Relaxed surfaces of ScCo2 (Fd-3m)

Miller indices refer to the conventional cell with roughly a = 6.9 Å. A slab's termination, or an adsorbate's site, needn't be the most stable one. Unless it was free, the lattice is the bulk crystal's, which may come from another functional.

A (111) slab (24 Co and 12 Sc atoms, net moment 28.9 μB), relaxed in r2SCAN:
36
Lattice="4.8767 0 0 0 8.4466 0 0 0 26.8454" pbc="T T F"
Co 3.658 2.096 7.673
Sc 1.219 3.578 7.972
Sc 3.658 7.659 7.99
Co 0.038 1.357 9.406
Co 2.401 1.357 9.406
Co 3.658 3.582 9.404
Co 0.012 5.638 9.428
Co 2.426 5.638 9.428
Co 1.219 7.673 9.415
Sc 1.219 3.514 10.934
Sc 3.658 7.736 10.923
Co 1.219 0.721 11.445
Co 3.658 4.906 11.484
Sc 3.658 2.104 11.936
Sc 1.219 6.338 11.942
Co 0.006 0.007 13.412
Co 2.432 0.007 13.412
Co 1.219 2.112 13.423
Co 0.006 4.216 13.433
Co 2.432 4.216 13.433
Co 3.658 6.335 13.423
Sc 3.658 2.12 14.909
Sc 1.219 6.332 14.903
Co 1.219 3.502 15.4
Co 3.658 7.764 15.361
Sc 1.219 0.709 15.911
Sc 3.658 4.934 15.922
Co 3.658 0.642 17.441
Co 0.038 2.866 17.439
Co 2.401 2.866 17.439
Co 1.219 4.997 17.43
Co 0.012 7.032 17.417
Co 2.426 7.032 17.417
Sc 1.219 0.645 18.873
Sc 3.658 5.011 18.855
Co 3.658 2.127 19.172

A (111) slab (12 Co and 6 Sc atoms, net moment 14.1 μB), relaxed in r2SCAN with the first 8 atoms held:
18
Lattice="4.8767 0 0 -2.4383 4.2233 0 0 0 26.3476" pbc="T T F"
Sc -1.219 3.519 10.934
Co 3.658 0.704 11.432
Sc 1.219 2.112 11.93
Co 0 0 13.423
Co 2.438 0 13.423
Co -1.219 2.112 13.423
Sc 1.219 2.112 14.916
Co -1.219 3.519 15.414
Co 1.219 2.112 7.671
Sc -1.219 3.519 7.947
Co -0.022 1.395 9.426
Co 2.46 1.395 9.426
Co 1.219 3.545 9.426
Sc 3.658 0.704 15.935
Co 1.219 0.709 17.468
Co 0.004 2.813 17.468
Co 2.434 2.813 17.468
Sc 3.658 0.704 18.841

A (100) slab (24 Co and 12 Sc atoms, net moment 29.5 μB), relaxed in r2SCAN:
36
Lattice="4.8767 0 0 0 9.7533 0 0 0 25.245" pbc="T T F"
Co 1.28 6.092 7.631
Co 3.596 6.092 7.631
Sc 2.438 3.584 8.149
Sc 2.438 8.6 8.212
Co 0 4.758 9.075
Co 0 7.399 9.103
Co 0 0.068 9.18
Co 0 2.386 9.161
Sc 2.438 6.066 9.946
Sc 2.438 1.241 10.099
Co 1.24 8.54 10.846
Co 3.636 8.54 10.846
Co 1.24 3.647 10.86
Co 3.637 3.647 10.86
Sc 0 6.066 11.719
Sc 0 1.249 11.82
Co 2.438 0 12.622
Co 2.438 4.877 12.622
Co 2.438 7.292 12.583
Co 2.438 2.461 12.662
Sc 0 8.504 13.425
Sc 0 3.687 13.526
Co 1.24 1.213 14.399
Co 3.636 1.213 14.399
Co 1.24 6.107 14.385
Co 3.637 6.107 14.385
Sc 2.438 8.513 15.146
Sc 2.438 3.687 15.299
Co 0 2.354 16.142
Co 0 7.367 16.084
Co 0 9.685 16.065
Co 0 4.996 16.17
Sc 2.438 1.153 17.033
Sc 2.438 6.17 17.096
Co 1.28 3.661 17.614
Co 3.596 3.661 17.614

A (311) slab (40 Co and 20 Sc atoms, net moment 47.5 μB), relaxed in r2SCAN:
60
Lattice="4.8767 0 0 0 16.1741 0 0 0 25.2971" pbc="T T F"
Co 3.658 3.275 7.776
Sc 1.219 7.064 7.988
Sc 3.658 15.273 8.206
Co 3.658 5.468 8.458
Co 0.05 9.56 8.537
Co 2.389 9.56 8.537
Sc 3.658 12.114 8.524
Co 1.219 13.604 8.581
Sc 1.219 4.048 8.694
Co 2.455 1.503 8.756
Co 4.86 1.503 8.756
Co 3.658 7.634 9.343
Co 1.219 15.856 9.571
Sc 1.219 11.388 10.234
Sc 3.658 3.39 10.408
Co 3.658 9.921 10.446
Co 0.016 5.895 10.509
Co 2.422 5.895 10.509
Co 2.466 14.002 10.505
Co 4.849 14.002 10.505
Sc 1.219 8.413 10.673
Co 1.219 1.926 10.786
Sc 3.658 0.412 10.927
Co 3.658 12.138 11.474
Co 1.219 4.103 11.672
Sc 3.658 7.689 12.282
Co 2.454 10.267 12.516
Co 4.861 10.267 12.516
Sc 1.219 15.813 12.488
Co 1.219 6.249 12.649
Co 3.658 14.336 12.649
Co 2.454 2.231 12.781
Co 4.861 2.231 12.781
Sc 1.219 12.859 12.809
Sc 3.658 4.809 13.015
Co 1.219 8.395 13.625
Co 3.658 0.361 13.823
Sc 3.658 12.086 14.37
Co 1.219 10.572 14.511
Sc 1.219 4.085 14.624
Co 0.016 6.603 14.789
Co 2.422 6.603 14.789
Co 2.466 14.67 14.792
Co 4.849 14.67 14.792
Co 3.658 2.578 14.852
Sc 3.658 9.108 14.889
Sc 1.219 1.11 15.063
Co 1.219 12.816 15.726
Co 3.658 4.864 15.954
Co 2.455 10.995 16.541
Co 4.86 10.995 16.541
Sc 1.219 8.45 16.603
Co 1.219 15.068 16.716
Sc 3.658 0.384 16.773
Co 0.05 2.938 16.76
Co 2.389 2.938 16.76
Co 3.658 7.03 16.84
Sc 3.658 13.4 17.091
Sc 1.219 5.434 17.309
Co 3.658 9.223 17.521

A (331) slab (56 Co and 28 Sc atoms, net moment 67.3 μB), relaxed in r2SCAN:
84
Lattice="4.8767 0 0 0 21.2569 0 0 0 25.9754" pbc="T T F"
Co 3.658 2.826 7.619
Sc 3.658 6.94 7.679
Sc 1.219 17.613 7.716
Co 3.658 9.709 8.324
Co 0.015 4.611 8.406
Co 2.423 4.611 8.406
Co 1.219 20.338 8.399
Co 0.009 15.179 8.541
Co 2.43 15.179 8.541
Sc 3.658 12.642 8.629
Sc 1.219 2.042 8.716
Sc 3.658 0.135 9.026
Co 1.219 6.492 9.032
Sc 1.219 10.697 9.023
Co 3.658 17.078 9.042
Co 1.219 13.532 9.706
Co 0.007 8.382 9.782
Co 2.431 8.382 9.782
Co 2.458 18.996 9.802
Co 4.857 18.996 9.802
Co 3.658 2.996 9.853
Sc 3.658 5.909 10.464
Co 3.658 10.368 10.532
Sc 1.219 16.492 10.48
Co 1.219 21.015 10.578
Sc 3.658 14.73 10.834
Sc 1.219 4.19 10.871
Co 0.002 12.252 11.325
Co 2.436 12.252 11.325
Co 0.007 1.644 11.366
Co 2.431 1.644 11.366
Co 1.219 7.022 11.442
Co 3.658 17.628 11.469
Sc 1.219 9.84 11.936
Sc 3.658 20.47 11.94
Co 3.658 3.6 12.22
Co 1.219 14.162 12.226
Sc 3.658 8.178 12.388
Sc 1.219 18.783 12.398
Co 1.219 0.28 12.988
Co 0.004 5.632 13
Co 2.434 5.632 13
Co 3.658 10.908 12.988
Co 0.004 16.185 12.975
Co 2.434 16.185 12.975
Sc 1.219 3.034 13.577
Sc 3.658 13.638 13.588
Co 1.219 7.654 13.749
Co 3.658 18.217 13.756
Sc 3.658 1.346 14.035
Sc 1.219 11.977 14.04
Co 3.658 4.188 14.506
Co 1.219 14.794 14.533
Co 0.007 20.173 14.61
Co 2.431 20.173 14.61
Co 0.002 9.564 14.651
Co 2.436 9.564 14.651
Sc 3.658 7.086 15.142
Sc 1.219 17.627 15.104
Co 1.219 0.802 15.397
Co 3.658 11.448 15.443
Sc 1.219 5.325 15.495
Sc 3.658 15.907 15.512
Co 3.658 18.82 16.122
Co 2.458 2.821 16.174
Co 4.857 2.821 16.174
Co 0.007 13.434 16.194
Co 2.431 13.434 16.194
Co 1.219 8.284 16.27
Sc 3.658 0.424 16.949
Co 3.658 4.738 16.934
Co 1.219 15.324 16.944
Sc 1.219 11.119 16.952
Sc 3.658 9.175 17.347
Sc 1.219 19.775 17.259
Co 0.009 6.638 17.434
Co 2.43 6.638 17.434
Co 1.219 1.478 17.576
Co 0.015 17.205 17.57
Co 2.423 17.205 17.57
Co 3.658 12.107 17.652
Sc 1.219 4.204 18.259
Sc 3.658 14.877 18.296
Co 3.658 18.99 18.357

A (110) slab (20 Co and 10 Sc atoms, net moment 23.6 μB), relaxed in r2SCAN with the first 12 atoms held:
30
Lattice="4.8767 0 0 0 6.8967 0 0 0 25.8725" pbc="T T F"
Sc 1.219 0.862 11.108
Co 0 3.448 11.108
Co 2.438 3.448 11.108
Sc 3.658 6.035 11.108
Co 3.658 1.724 12.327
Co 1.219 5.172 12.327
Co 0 0 13.546
Co 2.438 0 13.546
Sc 1.219 2.586 13.546
Sc 3.658 4.31 13.546
Co 3.658 1.724 14.765
Co 1.219 5.172 14.765
Co 3.658 1.566 7.605
Co 1.219 5.331 7.605
Sc 1.219 2.5 8.572
Sc 3.658 4.397 8.572
Co 0 0 8.745
Co 2.438 0 8.745
Co 3.658 1.797 9.879
Co 1.219 5.099 9.879
Sc 1.219 0.871 15.958
Sc 3.658 6.025 15.958
Co 0 3.448 16.065
Co 2.438 3.448 16.065
Co 3.658 1.82 17.338
Co 1.219 5.077 17.338
Co 0 0 18.134
Co 2.438 0 18.134
Sc 1.219 2.397 18.523
Sc 3.658 4.5 18.523

A (211) slab (32 Co and 16 Sc atoms, net moment 37.8 μB), relaxed in r2SCAN with the first 16 atoms held:
48
Lattice="4.8767 0 0 0 11.9454 0 0 0 26.1622" pbc="T T F"
Sc 3.658 0.498 11.673
Co 1.219 1.991 11.673
Sc 3.658 3.484 11.673
Co 3.658 7.964 11.673
Co 0 5.973 12.377
Co 2.438 5.973 12.377
Co 1.219 3.982 13.081
Sc 1.219 8.461 13.081
Co 3.658 9.954 13.081
Sc 1.219 11.448 13.081
Co 0 1.991 13.785
Co 2.438 1.991 13.785
Co 3.658 0 14.489
Sc 3.658 4.48 14.489
Co 1.219 5.973 14.489
Sc 3.658 7.466 14.489
Sc 1.219 3.486 7.455
Co 3.658 2.162 7.602
Co 0.07 5.951 8.342
Co 2.368 5.951 8.342
Sc 3.658 11.607 8.745
Co 3.658 4.024 8.847
Sc 3.658 8.474 8.754
Co 1.219 9.995 8.982
Co 0.022 2.005 9.533
Co 2.416 2.005 9.533
Co 1.219 0.034 10.217
Sc 1.219 4.474 10.266
Co 3.658 6.021 10.283
Sc 1.219 7.483 10.3
Co 2.476 9.961 10.93
Co 4.839 9.961 10.93
Co 2.463 9.913 15.233
Co 4.852 9.913 15.233
Sc 1.219 0.47 15.875
Co 3.658 1.99 15.864
Sc 1.219 3.514 15.891
Co 1.219 7.944 15.993
Co 2.457 5.998 16.627
Co 4.858 5.998 16.627
Co 1.219 9.972 17.318
Co 3.658 4.107 17.366
Sc 3.658 8.279 17.448
Sc 3.658 11.453 17.39
Co 0.045 2.132 17.849
Co 2.394 2.132 17.849
Co 1.219 0.065 18.404
Sc 1.219 4.689 18.585

A (210) slab (56 Co and 28 Sc atoms, net moment 67.8 μB), relaxed in r2SCAN:
84
Lattice="8.4466 0 0 -2.8155 12.5915 0 0 0 25.695" pbc="T T F"
Co 6.776 6.591 7.514
Co 7.763 0.062 7.583
Sc 0.354 4.485 7.762
Sc 3.149 10.734 7.762
Co 5.782 10.645 8.33
Co 5.879 1.135 8.394
Co 2.997 4.246 8.393
Co 0.309 7.398 8.398
Sc 5.8 4.04 8.483
Sc 0.033 10.18 8.454
Co 7.857 2.216 8.942
Co 6.472 8.454 8.929
Sc 4.3 6.777 8.994
Co 2.193 8.524 9.011
Sc 1.593 0.46 9.051
Co 3.75 2.107 9.074
Co 1.456 12.452 9.579
Co 1.502 3.093 9.722
Co -1.316 6.177 9.699
Co 4.304 9.37 9.737
Sc 4.393 12.219 10.1
Sc 1.572 5.933 10.155
Co -0.591 4.059 10.497
Co 3.667 4.132 10.544
Co -1.988 10.354 10.532
Co 2.17 10.367 10.481
Sc 5.733 2.165 10.874
Sc 0.036 8.431 10.902
Co 5.699 5.029 11.233
Co 0.073 11.315 11.214
Co 0.107 1.856 11.293
Co 2.867 8.165 11.316
Sc 2.885 1.519 11.615
Sc 5.626 7.788 11.636
Co 2.163 12.24 12.047
Co -2.038 12.291 12.041
Co -0.678 5.96 12.066
Co 3.55 6.008 12.085
Sc 1.436 4.066 12.483
Sc 4.263 10.369 12.47
Co 7.051 0.623 12.818
Co 4.223 3.777 12.847
Co -1.408 10.073 12.847
Co 1.396 6.932 12.877
Sc 7.01 3.489 13.212
Sc 1.368 9.778 13.225
Co 4.896 1.547 13.61
Co 0.678 1.595 13.629
Co 3.468 7.906 13.648
Co -0.778 7.856 13.654
Sc 5.562 6.036 14.08
Sc 0.005 12.359 14.059
Co -0.107 5.699 14.402
Co 2.764 11.981 14.379
Co 2.747 2.526 14.462
Co 5.558 8.831 14.481
Sc 2.714 5.39 14.821
Sc 5.595 11.716 14.793
Co 4.78 3.423 15.151
Co 0.591 3.496 15.198
Co -0.827 9.793 15.163
Co 3.462 9.779 15.214
Sc 6.875 1.622 15.54
Sc 1.238 7.928 15.595
Co 1.316 1.378 15.996
Co 6.945 4.461 15.973
Co 1.327 10.777 15.958
Co 4.175 7.694 16.116
Co 4.697 5.448 16.621
Sc 6.853 7.095 16.644
Sc 4.146 0.778 16.701
Co 3.438 11.622 16.684
Co 0.589 5.339 16.753
Co -0.841 11.692 16.766
Sc 2.647 3.515 17.212
Sc 5.598 9.966 17.241
Co 8.137 0.157 17.297
Co 5.45 3.309 17.302
Co 2.568 6.42 17.301
Co -0.151 9.502 17.365
Sc -0.354 3.07 17.933
Sc 2.482 9.412 17.933
Co 0.683 7.493 18.112
Co 1.67 0.964 18.181
